Relaxed structures from a DFT study of the Si vacancy at the Si core of the Frank partial of vacancy type in SiC (P63mc)

They can include metastable forms and reference structures, such as a clean host or a free molecule. Learned potentials proposed many of the starting structures, and made any amorphous part.

The defect in the dipole's cell (C360Si359), relaxed in r2SCAN:
719
Lattice="15.9459 -19.0004 0.0069 16.0182 19.0004 0.1043 0 0 12.3107" pbc="T T T"
C 15.934 -9.076 0.032
Si 19.473 -8.435 0.048
C 21.252 -8.997 0.052
Si 24.797 -8.04 0.065
C 14.196 -6.49 0.05
C 19.481 -6.547 0.069
Si 15.982 -5.931 0.066
Si 21.236 -5.866 0.072
C 16.033 -4.06 0.101
C 21.253 -3.999 0.09
C 10.711 -3.708 0.066
Si 17.797 -3.439 0.105
Si 12.551 -3.337 0.101
C 17.878 -1.564 0.141
Si 21.353 -0.927 0.128
C 8.99 2.861 0.119
C 19.488 3.426 0.14
Si 21.24 4.005 0.115
Si 16.033 4.057 0.147
C 10.689 5.602 0.115
Si 7.117 5.745 0.066
C 16.011 5.93 0.12
C 21.272 5.857 0.1
Si 12.457 6.374 0.117
Si 17.77 6.574 0.111
C 7.126 7.652 0.065
C 12.467 8.252 0.096
C 17.768 8.465 0.09
Si 10.659 8.681 0.087
Si 15.99 9.08 0.09
C 10.662 10.563 0.067
C 12.696 -1.512 0.182
Si 10.985 -0.872 0.232
Si 16.137 -0.936 0.154
C 16.133 0.93 0.186
C 21.242 0.91 0.229
Si 14.394 1.55 0.203
Si 19.512 1.559 0.185
C 14.297 3.409 0.159
Si 10.735 3.743 0.153
C 11.047 0.916 0.291
Si 9.226 1.021 0.397
Si 6.354 0.232 1.224
C 25.208 0.422 1.232
C 4.491 -0.356 1.348
C 7.999 -3.317 1.407
C 2.627 -2.901 1.448
Si 4.456 -2.305 1.42
Si 0.784 0.323 1.431
C 16.779 -16.754 1.474
C 18.615 -14.201 1.522
C 13.224 -14.045 1.506
Si 15.025 -13.492 1.517
Si 20.404 -13.519 1.548
C 15.037 -11.573 1.545
C 9.724 -11.112 1.521
Si 13.28 -10.83 1.539
C 7.944 -8.389 1.503
Si 11.512 -8.15 1.541
C 6.165 -5.674 1.478
Si 7.97 -5.223 1.463
C 30.887 -0.306 1.547
Si 27.115 0.563 1.52
C 6.349 2.285 1.48
Si 2.661 2.877 1.472
C 20.4 -11.589 1.574
Si 18.606 -10.997 1.562
C 18.598 -9.097 1.581
C 13.263 -8.935 1.557
C 23.924 -8.748 1.602
Si 16.829 -8.458 1.577
Si 22.118 -8.305 1.596
C 16.845 -6.568 1.602
C 22.118 -6.436 1.609
C 11.52 -6.267 1.557
Si 18.611 -5.937 1.611
Si 13.34 -5.834 1.591
Si 23.866 -5.706 1.601
C 18.65 -4.063 1.638
C 13.4 -3.984 1.635
C 23.845 -3.885 1.599
Si 15.185 -3.419 1.645
Si 20.401 -3.406 1.637
Si 9.818 -3.012 1.608
Si 25.487 -2.95 1.598
C 29.104 -2.931 1.575
Si 24.203 -1.053 1.57
C 27.349 2.516 1.575
Si 29.176 3.02 1.585
Si 8.038 3.305 1.632
Si 23.886 3.732 1.591
C 8.029 5.216 1.618
C 23.925 5.611 1.598
Si 25.742 5.982 1.61
Si 9.776 6.095 1.646
Si 20.416 6.51 1.641
C 9.796 7.979 1.628
Si 7.981 8.373 1.606
C 15.123 8.423 1.633
C 20.417 8.391 1.622
Si 23.993 8.72 1.612
Si 13.328 8.942 1.631
Si 18.655 9.079 1.625
C 13.318 10.842 1.61
C 18.641 10.977 1.607
Si 11.509 11.3 1.604
Si 22.202 11.416 1.604
Si 16.857 11.635 1.606
C 11.494 13.216 1.593
C 16.84 13.556 1.587
Si 13.214 14.091 1.586
Si 18.638 14.175 1.579
Si 14.967 16.755 1.562
C 15.282 -1.554 1.691
C 20.499 -1.541 1.674
Si 13.554 -0.917 1.719
Si 18.739 -0.939 1.684
C 18.713 0.929 1.736
Si 16.967 1.562 1.724
Si 22.06 1.554 1.742
C 11.682 3.319 1.703
C 16.901 3.438 1.689
C 22.079 3.363 1.659
Si 13.412 3.989 1.693
Si 18.644 4.059 1.681
C 13.372 5.84 1.661
C 18.642 5.933 1.654
Si 15.125 6.537 1.655
C 9.953 -1.181 1.801
C 13.574 0.925 1.752
Si 11.832 1.505 1.805
C 8.767 -0.07 2.044
C 7.284 -0.558 2.61
Si 7.181 -2.509 2.901
Si 3.564 0.306 2.92
C 14.038 -16.693 3.012
Si 15.87 -16.099 3.018
Si 12.367 -13.319 3.05
Si 8.846 -7.85 3.042
C 8.833 -5.95 3.02
Si 5.313 -4.946 3.009
C 5.346 -3.002 2.97
C 1.716 -0.324 2.959
C 3.585 2.237 3.002
Si 5.403 2.908 3.027
C 15.91 -14.174 3.05
Si 17.71 -13.557 3.064
C 17.715 -11.638 3.094
C 12.373 -11.398 3.073
Si 15.94 -10.971 3.088
Si 21.264 -10.886 3.122
Si 10.63 -10.577 3.062
C 15.935 -9.075 3.109
C 21.252 -8.997 3.129
C 10.598 -8.683 3.072
Si 14.177 -8.369 3.101
Si 19.473 -8.435 3.126
Si 24.797 -8.04 3.142
C 14.197 -6.49 3.127
C 19.483 -6.546 3.147
C 24.799 -6.169 3.14
Si 15.983 -5.931 3.144
Si 10.661 -5.573 3.095
Si 26.518 -5.263 3.137
C 10.711 -3.708 3.143
Si 23.001 -3.315 3.141
C 26.489 -3.332 3.132
Si 28.153 -2.328 3.11
C 23.169 -1.423 3.125
C 28.049 -0.265 3.057
Si 29.954 0.356 3.081
C 24.681 3.131 3.145
Si 26.514 3.248 3.132
C 5.382 4.87 3.08
C 26.578 5.215 3.146
Si 7.116 5.745 3.144
Si 23.081 6.319 3.144
C 7.126 7.652 3.143
C 23.077 8.198 3.149
C 10.662 10.563 3.145
C 21.304 10.847 3.145
C 15.973 10.982 3.148
Si 14.173 11.554 3.145
Si 19.538 11.588 3.143
C 14.146 13.495 3.127
C 19.528 13.508 3.122
Si 15.927 14.189 3.122
C 15.901 16.118 3.102
Si 17.726 16.751 3.089
Si 21.238 -5.865 3.15
C 16.034 -4.06 3.178
C 21.259 -3.997 3.168
Si 17.798 -3.438 3.182
Si 12.551 -3.338 3.178
C 17.879 -1.564 3.217
Si 16.138 -0.937 3.23
Si 21.387 -0.922 3.213
C 8.99 2.861 3.197
C 14.298 3.409 3.236
C 19.505 3.423 3.222
Si 10.735 3.743 3.23
Si 21.259 3.992 3.225
Si 16.036 4.057 3.224
C 10.689 5.602 3.193
C 21.28 5.848 3.18
C 16.012 5.93 3.197
Si 12.457 6.374 3.195
Si 17.771 6.573 3.189
C 12.467 8.253 3.174
C 17.768 8.464 3.167
Si 10.659 8.681 3.165
Si 21.323 8.956 3.157
Si 15.991 9.079 3.168
C 12.695 -1.512 3.259
Si 10.984 -0.872 3.31
C 16.135 0.929 3.261
C 21.39 0.922 3.323
Si 14.396 1.549 3.279
Si 19.582 1.558 3.27
C 11.046 0.916 3.369
Si 9.225 1.021 3.475
Si 6.354 0.232 4.301
C 4.491 -0.356 4.425
Si 7.97 -5.223 4.541
C 7.999 -3.317 4.484
C 2.627 -2.9 4.525
Si 4.456 -2.304 4.498
Si 0.787 0.324 4.508
Si 2.662 2.878 4.549
C 16.781 -16.753 4.551
C 18.616 -14.2 4.599
C 13.231 -14.04 4.584
Si 15.029 -13.489 4.593
Si 20.405 -13.519 4.626
C 15.039 -11.571 4.621
C 9.728 -11.104 4.6
Si 18.606 -10.997 4.64
Si 13.281 -10.828 4.614
C 13.263 -8.934 4.631
C 7.944 -8.387 4.58
Si 11.512 -8.15 4.616
C 11.52 -6.267 4.634
C 6.165 -5.673 4.556
Si 24.24 -1.084 4.623
C 30.892 -0.305 4.624
Si 27.241 0.527 4.604
C 6.349 2.285 4.557
Si 14.971 16.756 4.639
C 20.4 -11.589 4.652
C 18.598 -9.096 4.658
C 23.924 -8.748 4.679
Si 16.83 -8.458 4.654
Si 22.118 -8.306 4.673
C 16.846 -6.567 4.679
C 22.118 -6.437 4.687
Si 18.612 -5.936 4.689
Si 13.34 -5.834 4.668
Si 23.867 -5.712 4.681
C 18.651 -4.062 4.714
C 13.4 -3.984 4.712
C 23.847 -3.892 4.68
Si 15.185 -3.419 4.722
Si 20.403 -3.401 4.712
Si 9.818 -3.012 4.686
Si 25.5 -2.977 4.676
C 29.109 -2.932 4.652
C 20.503 -1.535 4.744
C 25.399 0.347 4.677
C 27.377 2.511 4.661
Si 29.191 3.026 4.663
Si 8.038 3.305 4.709
Si 23.879 3.793 4.683
C 8.029 5.216 4.696
C 23.927 5.65 4.684
C 13.372 5.84 4.738
C 18.643 5.932 4.73
Si 25.749 5.994 4.687
Si 9.776 6.095 4.723
Si 15.125 6.537 4.732
Si 20.417 6.509 4.719
C 9.796 7.979 4.706
Si 7.981 8.373 4.684
C 15.123 8.423 4.711
C 20.418 8.391 4.699
Si 23.993 8.721 4.689
Si 13.328 8.942 4.708
Si 18.655 9.079 4.702
C 13.318 10.842 4.687
C 18.641 10.977 4.685
Si 11.509 11.3 4.681
Si 22.202 11.417 4.681
Si 16.857 11.635 4.683
C 11.494 13.216 4.669
C 16.84 13.557 4.664
Si 13.216 14.09 4.663
Si 18.638 14.175 4.657
C 15.282 -1.555 4.767
Si 13.554 -0.917 4.795
Si 18.744 -0.94 4.756
C 13.574 0.925 4.827
C 18.733 0.928 4.798
Si 16.979 1.563 4.79
C 11.682 3.319 4.78
C 16.903 3.438 4.764
C 22.094 3.356 4.768
Si 13.412 3.989 4.77
Si 18.647 4.057 4.76
C 9.952 -1.181 4.878
Si 11.833 1.505 4.881
Si 22.234 1.515 4.942
C 8.767 -0.07 5.122
C 7.283 -0.558 5.688
C 5.346 -3.001 6.047
Si 7.181 -2.509 5.978
C 1.717 -0.324 6.037
Si 3.564 0.306 5.998
Si 24.509 1.289 5.964
C 14.045 -16.692 6.093
Si 15.874 -16.097 6.098
C 15.912 -14.172 6.128
Si 17.711 -13.556 6.142
Si 12.382 -13.297 6.127
Si 10.635 -10.571 6.14
C 10.599 -8.678 6.149
Si 8.846 -7.849 6.119
C 8.833 -5.949 6.097
Si 5.312 -4.945 6.087
C 3.585 2.238 6.08
Si 5.403 2.908 6.105
C 17.716 -11.637 6.171
C 12.382 -11.384 6.151
Si 15.94 -10.97 6.165
Si 21.263 -10.886 6.199
C 15.935 -9.074 6.186
C 21.252 -8.997 6.207
Si 14.177 -8.368 6.178
Si 19.473 -8.435 6.203
Si 24.798 -8.041 6.22
C 14.196 -6.49 6.204
C 19.482 -6.546 6.225
C 24.8 -6.17 6.219
Si 15.983 -5.931 6.221
Si 21.237 -5.864 6.228
Si 10.662 -5.572 6.172
Si 26.522 -5.265 6.216
C 21.255 -3.997 6.245
C 10.711 -3.708 6.221
Si 22.994 -3.312 6.215
C 26.496 -3.334 6.212
Si 28.167 -2.332 6.191
C 23.161 -1.416 6.191
C 28.099 -0.272 6.156
Si 29.976 0.354 6.171
C 24.707 3.105 6.205
Si 26.552 3.327 6.204
C 5.382 4.871 6.158
C 26.604 5.249 6.222
Si 7.117 5.745 6.222
Si 23.072 6.335 6.227
C 7.126 7.652 6.22
C 23.074 8.209 6.229
C 17.768 8.465 6.244
Si 10.659 8.681 6.242
Si 21.32 8.96 6.234
Si 15.991 9.079 6.245
C 10.663 10.562 6.222
C 21.303 10.849 6.222
C 15.973 10.982 6.226
Si 14.173 11.553 6.222
Si 19.537 11.589 6.22
C 14.146 13.495 6.205
C 19.528 13.509 6.2
Si 15.927 14.189 6.2
C 15.902 16.118 6.18
Si 17.726 16.752 6.167
C 16.034 -4.06 6.255
Si 17.798 -3.438 6.258
Si 12.551 -3.337 6.255
C 17.88 -1.563 6.291
C 12.695 -1.512 6.336
Si 16.139 -0.936 6.305
Si 21.368 -0.912 6.295
C 16.14 0.93 6.33
C 8.99 2.861 6.274
C 14.298 3.409 6.312
C 19.495 3.423 6.303
Si 10.735 3.743 6.307
Si 21.25 3.992 6.298
Si 16.035 4.056 6.3
C 10.689 5.602 6.27
C 16.011 5.93 6.273
C 21.274 5.853 6.261
Si 12.457 6.374 6.272
Si 17.771 6.573 6.266
C 12.468 8.252 6.251
Si 10.984 -0.872 6.387
C 11.046 0.916 6.445
C 21.293 0.919 6.423
Si 14.399 1.549 6.352
Si 19.557 1.554 6.358
Si 9.226 1.021 6.552
Si 6.354 0.232 7.38
C 4.491 -0.356 7.504
C 16.783 -16.752 7.631
C 6.165 -5.672 7.633
Si 7.97 -5.222 7.618
C 7.999 -3.316 7.562
C 2.627 -2.9 7.604
Si 4.456 -2.304 7.576
Si 0.791 0.324 7.59
C 25.264 0.459 7.552
C 6.349 2.285 7.635
Si 2.663 2.878 7.628
C 18.616 -14.2 7.677
C 13.233 -14.037 7.662
Si 15.03 -13.488 7.672
Si 20.405 -13.519 7.704
C 15.041 -11.57 7.699
C 20.4 -11.589 7.73
C 9.729 -11.096 7.677
Si 18.606 -10.997 7.717
Si 13.285 -10.823 7.694
C 18.597 -9.097 7.736
C 13.265 -8.931 7.711
Si 16.829 -8.458 7.732
C 7.944 -8.384 7.659
Si 11.513 -8.148 7.695
C 11.52 -6.265 7.712
Si 13.34 -5.833 7.745
C 29.112 -2.935 7.734
Si 24.229 -1.1 7.707
C 30.902 -0.306 7.709
Si 27.194 0.53 7.66
C 27.369 2.521 7.732
Si 29.189 3.026 7.74
Si 23.879 3.809 7.748
C 11.495 13.215 7.749
C 16.84 13.557 7.742
Si 13.217 14.089 7.743
Si 18.637 14.176 7.735
Si 14.974 16.755 7.72
C 23.924 -8.749 7.757
Si 22.118 -8.306 7.751
C 16.844 -6.568 7.757
C 22.118 -6.437 7.764
Si 18.61 -5.937 7.766
Si 23.866 -5.71 7.757
C 18.648 -4.064 7.792
C 13.4 -3.984 7.79
C 23.844 -3.889 7.755
Si 15.185 -3.419 7.799
Si 20.398 -3.404 7.791
Si 9.818 -3.012 7.763
Si 25.497 -2.973 7.753
C 15.282 -1.554 7.842
C 20.493 -1.543 7.825
Si 18.735 -0.937 7.835
Si 8.039 3.305 7.787
C 16.896 3.439 7.843
C 22.093 3.363 7.838
Si 13.412 3.989 7.846
Si 18.64 4.058 7.836
C 8.029 5.216 7.773
C 23.93 5.654 7.754
C 13.372 5.84 7.815
C 18.639 5.934 7.808
Si 25.753 6.005 7.763
Si 9.777 6.095 7.801
Si 15.125 6.537 7.809
Si 20.413 6.513 7.795
C 9.797 7.979 7.784
Si 7.981 8.373 7.761
C 15.123 8.423 7.788
C 20.416 8.395 7.776
Si 23.993 8.727 7.768
Si 13.328 8.942 7.786
Si 18.654 9.08 7.779
C 13.318 10.841 7.765
C 18.64 10.978 7.763
Si 11.509 11.299 7.76
Si 22.202 11.418 7.759
Si 16.856 11.635 7.761
Si 13.554 -0.917 7.872
C 13.575 0.926 7.901
C 18.701 0.928 7.882
Si 16.964 1.563 7.871
C 11.682 3.319 7.857
C 9.953 -1.181 7.956
Si 11.833 1.505 7.958
Si 22.17 1.517 8.012
C 8.767 -0.07 8.2
C 7.284 -0.558 8.765
Si 24.47 1.281 9.011
C 5.346 -3.001 9.125
Si 7.182 -2.509 9.056
C 1.717 -0.324 9.118
Si 3.564 0.306 9.078
C 14.04 -16.692 9.17
Si 15.872 -16.098 9.175
C 15.912 -14.173 9.206
Si 17.711 -13.556 9.22
Si 12.38 -13.298 9.204
C 17.716 -11.637 9.25
C 12.382 -11.384 9.228
Si 15.941 -10.97 9.244
Si 10.636 -10.569 9.219
C 10.599 -8.677 9.228
Si 8.846 -7.848 9.198
C 8.833 -5.948 9.176
Si 5.313 -4.945 9.165
C 28.062 -0.27 9.217
Si 29.959 0.355 9.243
C 3.585 2.237 9.158
Si 5.403 2.908 9.183
C 5.382 4.871 9.236
Si 17.726 16.751 9.246
Si 21.263 -10.886 9.277
C 15.934 -9.075 9.264
C 21.252 -8.997 9.285
Si 14.177 -8.367 9.257
Si 19.472 -8.436 9.281
Si 24.797 -8.041 9.298
C 14.196 -6.489 9.282
C 19.48 -6.547 9.302
C 24.799 -6.169 9.296
Si 15.982 -5.931 9.299
Si 21.236 -5.867 9.305
Si 10.662 -5.572 9.251
Si 26.52 -5.265 9.295
C 16.032 -4.06 9.333
C 21.253 -4.001 9.322
C 10.712 -3.708 9.299
Si 17.795 -3.439 9.336
Si 12.552 -3.337 9.333
Si 22.991 -3.316 9.294
C 26.491 -3.335 9.29
Si 28.157 -2.332 9.267
C 23.152 -1.421 9.271
C 24.694 3.099 9.262
Si 26.542 3.325 9.278
C 26.599 5.248 9.298
C 10.689 5.602 9.348
Si 7.117 5.745 9.3
C 21.273 5.857 9.335
Si 23.072 6.336 9.3
Si 12.458 6.374 9.35
Si 17.768 6.574 9.343
C 7.126 7.652 9.298
C 23.075 8.209 9.305
C 12.468 8.252 9.329
C 17.767 8.466 9.322
Si 10.659 8.681 9.32
Si 21.32 8.961 9.311
Si 15.99 9.08 9.323
C 10.662 10.563 9.301
C 21.303 10.85 9.3
C 15.973 10.983 9.304
Si 14.173 11.554 9.301
Si 19.537 11.589 9.298
C 14.146 13.495 9.285
C 19.528 13.509 9.278
Si 15.927 14.189 9.279
C 15.902 16.118 9.261
C 17.874 -1.565 9.369
C 12.697 -1.511 9.414
Si 16.135 -0.936 9.383
Si 21.358 -0.915 9.369
C 16.127 0.93 9.411
Si 14.391 1.55 9.431
Si 19.535 1.554 9.43
C 8.991 2.861 9.352
C 14.294 3.409 9.39
C 19.489 3.425 9.378
Si 10.735 3.743 9.385
Si 21.245 3.997 9.366
Si 16.031 4.058 9.378
C 16.01 5.931 9.352
Si 10.985 -0.872 9.465
C 11.048 0.916 9.523
C 21.264 0.915 9.501
Si 9.227 1.021 9.629
Si 6.355 0.232 10.457
C 8 -3.316 10.64
C 4.492 -0.356 10.582
C 25.248 0.461 10.574
C 16.779 -16.753 10.709
C 13.229 -14.039 10.739
Si 15.028 -13.49 10.749
C 7.944 -8.386 10.737
C 6.165 -5.673 10.711
Si 7.97 -5.223 10.697
C 2.627 -2.901 10.682
Si 4.456 -2.305 10.654
Si 0.783 0.324 10.667
Si 27.171 0.529 10.731
C 6.349 2.285 10.713
Si 2.661 2.877 10.706
C 18.615 -14.201 10.755
Si 20.404 -13.519 10.782
C 15.039 -11.571 10.777
C 20.4 -11.589 10.808
C 9.729 -11.099 10.753
Si 18.606 -10.997 10.796
Si 13.283 -10.824 10.772
C 18.597 -9.097 10.814
C 13.264 -8.932 10.789
C 23.924 -8.748 10.835
Si 16.829 -8.458 10.81
Si 22.118 -8.306 10.829
Si 11.513 -8.149 10.774
C 16.844 -6.569 10.835
C 22.117 -6.438 10.842
C 11.52 -6.266 10.791
Si 18.609 -5.938 10.844
Si 13.34 -5.834 10.824
Si 23.864 -5.709 10.836
C 23.841 -3.89 10.834
Si 9.819 -3.011 10.841
Si 25.493 -2.971 10.832
C 29.104 -2.93 10.812
Si 24.223 -1.099 10.784
C 30.883 -0.306 10.786
C 27.361 2.519 10.807
Si 29.182 3.024 10.817
Si 23.875 3.807 10.814
C 23.929 5.651 10.826
Si 25.752 6.003 10.84
Si 7.981 8.373 10.839
Si 23.993 8.723 10.846
C 13.318 10.842 10.843
C 18.64 10.978 10.84
Si 11.509 11.3 10.838
Si 22.202 11.417 10.837
Si 16.857 11.635 10.839
C 11.493 13.216 10.828
C 16.84 13.557 10.82
Si 13.214 14.091 10.821
Si 18.638 14.175 10.813
Si 14.966 16.756 10.797
C 18.646 -4.065 10.87
C 13.4 -3.984 10.868
Si 15.185 -3.419 10.878
Si 20.396 -3.408 10.868
C 15.283 -1.554 10.923
C 20.484 -1.547 10.899
Si 18.728 -0.94 10.911
Si 16.952 1.563 10.949
Si 8.039 3.305 10.865
C 11.682 3.319 10.936
C 16.893 3.44 10.92
C 22.086 3.368 10.904
Si 13.411 3.989 10.926
Si 18.636 4.061 10.909
C 8.029 5.216 10.851
C 13.372 5.84 10.894
C 18.639 5.935 10.885
Si 9.777 6.095 10.879
Si 15.125 6.537 10.888
Si 20.413 6.515 10.87
C 9.797 7.979 10.861
C 15.123 8.423 10.866
C 20.416 8.395 10.854
Si 13.328 8.942 10.864
Si 18.654 9.08 10.857
C 9.954 -1.181 11.034
Si 13.554 -0.916 10.951
C 13.574 0.926 10.984
C 18.685 0.926 10.956
Si 11.832 1.505 11.037
Si 22.165 1.52 11.057
C 8.768 -0.07 11.277
C 7.284 -0.558 11.843
Si 7.182 -2.509 12.134
Si 24.465 1.276 12.051
C 14.032 -16.693 12.248
Si 5.313 -4.946 12.243
C 5.346 -3.002 12.203
C 1.715 -0.325 12.193
Si 3.564 0.305 12.154
C 3.585 2.237 12.235
Si 15.867 -16.1 12.253
C 15.908 -14.174 12.284
Si 17.709 -13.557 12.298
Si 12.376 -13.302 12.282
C 17.714 -11.638 12.328
C 12.38 -11.388 12.305
Si 15.939 -10.972 12.322
Si 10.633 -10.575 12.298
C 10.598 -8.681 12.307
Si 14.177 -8.369 12.336
Si 8.846 -7.85 12.276
C 8.833 -5.95 12.253
Si 10.662 -5.573 12.329
Si 28.145 -2.326 12.346
C 28.022 -0.266 12.304
Si 29.942 0.356 12.325
Si 5.403 2.907 12.261
C 24.692 3.09 12.32
C 5.382 4.87 12.313
C 15.9 16.118 12.336
Si 17.725 16.751 12.323
Si 21.263 -10.886 12.355
C 24.798 -6.169 12.373
Si 26.517 -5.262 12.374
Si 22.991 -3.31 12.372
C 26.484 -3.333 12.37
C 23.143 -1.417 12.352
Si 26.534 3.321 12.351
C 26.596 5.242 12.375
Si 23.076 6.321 12.38
C 23.076 8.199 12.384
Si 21.322 8.956 12.39
C 21.304 10.847 12.378
C 15.973 10.982 12.381
Si 14.173 11.554 12.378
Si 19.538 11.588 12.376
C 14.145 13.495 12.361
C 19.528 13.508 12.355
Si 15.927 14.189 12.356
